Relaxed structures from a DFT study of CH3CNCH3 adsorbed on Ru(10-11)

They can include metastable forms and reference structures, such as a clean host or a free molecule. Learned potentials proposed many of the starting structures, and made any amorphous part.

A slab (C3H6NRu56), relaxed in rev-vdW-DF2 with the first 28 atoms held:
66
Lattice="9.7555 0 0 -4.8777 9.4871 0 0 0 22.5" pbc="T T F"
Ru 3.493 0 6
Ru 8.371 1.355 6
Ru 3.493 2.711 6
Ru -1.385 4.066 6
Ru 3.493 5.421 6
Ru -1.385 6.777 6
Ru 3.493 8.132 6
Ru 0.866 0 6.343
Ru 5.743 1.355 6.343
Ru 0.866 2.711 6.343
Ru 5.744 4.066 6.343
Ru 0.866 5.421 6.343
Ru 5.744 6.777 6.343
Ru 0.866 8.132 6.343
Ru 7.241 0 8.058
Ru 2.363 1.355 8.058
Ru 7.241 2.711 8.058
Ru 2.363 4.066 8.058
Ru -2.515 5.421 8.058
Ru 2.363 6.777 8.058
Ru -2.515 8.132 8.058
Ru 4.614 0 8.401
Ru -0.264 1.355 8.401
Ru 4.614 2.711 8.401
Ru -0.264 4.066 8.401
Ru 4.614 5.421 8.401
Ru -0.264 6.777 8.401
Ru 4.614 8.132 8.401
Ru 1.214 0 10.104
Ru 6.104 1.365 10.147
Ru 1.238 5.422 10.124
Ru 6.085 6.796 10.119
Ru 1.221 2.711 10.151
Ru 6.099 4.082 10.155
Ru 1.231 8.138 10.166
Ru 8.348 0.011 10.48
Ru 3.48 1.35 10.501
Ru 8.345 2.717 10.479
Ru 3.478 4.066 10.487
Ru -1.397 5.447 10.499
Ru 3.472 6.783 10.479
Ru -1.405 8.133 10.493
Ru 0.158 1.359 12.142
Ru 5.015 2.738 12.146
Ru 0.13 4.056 12.137
Ru 5.024 5.44 12.147
Ru 5.03 8.138 12.135
Ru 4.995 0.001 12.19
Ru 0.124 6.803 12.212
Ru 7.23 1.366 12.423
Ru 2.341 2.739 12.428
Ru 7.222 4.057 12.428
Ru 2.327 5.43 12.415
Ru 2.402 8.143 12.439
Ru 2.326 0.017 12.518
Ru -2.514 6.76 12.513
C -1.039 7.536 13.829
N -1.027 8.946 13.854
H 3.974 1.253 14.929
H -0.923 5.73 15.006
C 3.974 0.176 15.133
C -0.931 6.816 15.157
H 0.042 9.393 15.63
H 0.002 7.094 15.679
H -1.779 7.07 15.819
H -1.747 9.416 15.798

A slab (C3H6NRu56), relaxed in rev-vdW-DF2 with the first 28 atoms held:
66
Lattice="9.7555 0 0 -4.8777 9.4871 0 0 0 22.5" pbc="T T F"
Ru 3.493 0 6
Ru 8.371 1.355 6
Ru 3.493 2.711 6
Ru -1.385 4.066 6
Ru 3.493 5.421 6
Ru -1.385 6.777 6
Ru 3.493 8.132 6
Ru 0.866 0 6.343
Ru 5.743 1.355 6.343
Ru 0.866 2.711 6.343
Ru 5.744 4.066 6.343
Ru 0.866 5.421 6.343
Ru 5.744 6.777 6.343
Ru 0.866 8.132 6.343
Ru 7.241 0 8.058
Ru 2.363 1.355 8.058
Ru 7.241 2.711 8.058
Ru 2.363 4.066 8.058
Ru -2.515 5.421 8.058
Ru 2.363 6.777 8.058
Ru -2.515 8.132 8.058
Ru 4.614 0 8.401
Ru -0.264 1.355 8.401
Ru 4.614 2.711 8.401
Ru -0.264 4.066 8.401
Ru 4.614 5.421 8.401
Ru -0.264 6.777 8.401
Ru 4.614 8.132 8.401
Ru 6.109 1.363 10.146
Ru 1.233 2.73 10.148
Ru 6.102 4.07 10.15
Ru 1.236 0.001 10.165
Ru 1.223 5.428 10.15
Ru 6.101 6.784 10.15
Ru 1.221 8.145 10.152
Ru 8.375 0.012 10.487
Ru 3.476 1.363 10.475
Ru -1.386 2.714 10.48
Ru 3.486 4.079 10.479
Ru -1.404 5.434 10.491
Ru 3.472 6.776 10.484
Ru -1.395 8.132 10.483
Ru 5.018 0.004 12.137
Ru 5.018 2.722 12.134
Ru 0.131 4.09 12.146
Ru 5.017 5.416 12.146
Ru 4.982 8.097 12.136
Ru 0.139 1.351 12.182
Ru 0.131 6.793 12.15
Ru 7.213 1.369 12.417
Ru 7.229 4.062 12.425
Ru 2.343 5.433 12.421
Ru -2.538 6.769 12.426
Ru 2.344 8.148 12.423
Ru 2.365 2.787 12.488
Ru -2.506 9.436 12.519
C 1.035 0.874 13.973
N 2.276 1.459 14.056
H 4.329 9.277 14.946
H 4.099 1.811 15.017
C 0.359 0.348 15.208
C 3.083 1.491 15.279
H 3.127 0.496 15.748
H -3.856 9.174 15.791
H 0.067 1.196 15.854
H 2.644 2.212 15.988

A slab (C3H6NRu56), relaxed in rev-vdW-DF2 with the first 28 atoms held:
66
Lattice="9.7555 0 0 -4.8777 9.4871 0 0 0 22.5" pbc="T T F"
Ru 3.493 0 6
Ru 8.371 1.355 6
Ru 3.493 2.711 6
Ru -1.385 4.066 6
Ru 3.493 5.421 6
Ru -1.385 6.777 6
Ru 3.493 8.132 6
Ru 0.866 0 6.343
Ru 5.743 1.355 6.343
Ru 0.866 2.711 6.343
Ru 5.744 4.066 6.343
Ru 0.866 5.421 6.343
Ru 5.744 6.777 6.343
Ru 0.866 8.132 6.343
Ru 7.241 0 8.058
Ru 2.363 1.355 8.058
Ru 7.241 2.711 8.058
Ru 2.363 4.066 8.058
Ru -2.515 5.421 8.058
Ru 2.363 6.777 8.058
Ru -2.515 8.132 8.058
Ru 4.614 0 8.401
Ru -0.264 1.355 8.401
Ru 4.614 2.711 8.401
Ru -0.264 4.066 8.401
Ru 4.614 5.421 8.401
Ru -0.264 6.777 8.401
Ru 4.614 8.132 8.401
Ru 1.222 0.004 10.15
Ru 1.238 2.711 10.123
Ru 1.234 8.146 10.123
Ru 6.101 1.366 10.152
Ru 6.111 4.074 10.158
Ru 1.226 5.427 10.168
Ru 6.112 6.78 10.161
Ru 8.356 0.014 10.482
Ru 3.479 1.352 10.485
Ru -1.396 2.728 10.491
Ru 3.47 4.067 10.469
Ru -1.397 5.425 10.495
Ru 3.471 6.787 10.47
Ru -1.397 8.124 10.492
Ru 5.009 0.013 12.143
Ru 0.134 1.36 12.141
Ru 5.015 2.716 12.139
Ru 4.989 5.426 12.118
Ru 5.007 8.137 12.14
Ru 0.125 4.103 12.211
Ru 0.127 6.753 12.213
Ru 2.34 0.01 12.426
Ru 7.222 1.351 12.432
Ru 2.335 2.723 12.414
Ru 2.413 5.426 12.437
Ru 2.331 8.135 12.415
Ru 7.222 4.008 12.503
Ru -2.533 6.854 12.508
C -0.482 5.426 13.774
N -1.892 5.426 13.889
H 1.377 5.425 14.884
C 0.294 5.425 15.075
H 6.135 5.435 15.08
C -2.533 5.437 15.218
H 0.062 4.529 15.678
H 0.062 6.32 15.68
H -2.24 4.544 15.792
H -2.241 6.34 15.777

A slab (C3H6NRu56), relaxed in rev-vdW-DF2 with the first 28 atoms held:
66
Lattice="9.7555 0 0 -4.8777 9.4871 0 0 0 22.5" pbc="T T F"
Ru 3.493 0 6
Ru 8.371 1.355 6
Ru 3.493 2.711 6
Ru -1.385 4.066 6
Ru 3.493 5.421 6
Ru -1.385 6.777 6
Ru 3.493 8.132 6
Ru 0.866 0 6.343
Ru 5.743 1.355 6.343
Ru 0.866 2.711 6.343
Ru 5.744 4.066 6.343
Ru 0.866 5.421 6.343
Ru 5.744 6.777 6.343
Ru 0.866 8.132 6.343
Ru 7.241 0 8.058
Ru 2.363 1.355 8.058
Ru 7.241 2.711 8.058
Ru 2.363 4.066 8.058
Ru -2.515 5.421 8.058
Ru 2.363 6.777 8.058
Ru -2.515 8.132 8.058
Ru 4.614 0 8.401
Ru -0.264 1.355 8.401
Ru 4.614 2.711 8.401
Ru -0.264 4.066 8.401
Ru 4.614 5.421 8.401
Ru -0.264 6.777 8.401
Ru 4.614 8.132 8.401
Ru 1.23 2.717 10.141
Ru 6.101 4.08 10.137
Ru 6.102 6.774 10.139
Ru 1.225 8.141 10.143
Ru 1.215 0.006 10.155
Ru 6.094 1.364 10.157
Ru 1.227 5.427 10.163
Ru 8.35 0.009 10.486
Ru 3.473 1.355 10.487
Ru -1.401 2.731 10.493
Ru 3.468 4.065 10.472
Ru -1.405 5.426 10.494
Ru 3.468 6.788 10.474
Ru -1.401 8.121 10.495
Ru 5.012 0.007 12.145
Ru 0.135 1.364 12.142
Ru 5.02 2.719 12.141
Ru 5.003 5.426 12.113
Ru 5.012 8.134 12.141
Ru 0.137 4.092 12.203
Ru 0.137 6.762 12.203
Ru 2.341 0.007 12.428
Ru 7.22 1.357 12.433
Ru 2.355 2.711 12.424
Ru 2.427 5.426 12.438
Ru 2.351 8.145 12.425
Ru 7.229 4.03 12.499
Ru -2.529 6.829 12.498
N -0.327 5.425 13.784
C -1.733 5.427 13.855
H 1.526 5.431 14.788
C 0.451 5.422 15.031
H 6.286 5.432 15.142
C -2.377 5.435 15.229
H 0.238 4.515 15.62
H 0.225 6.319 15.63
H -2.077 4.547 15.813
H -2.082 6.332 15.802
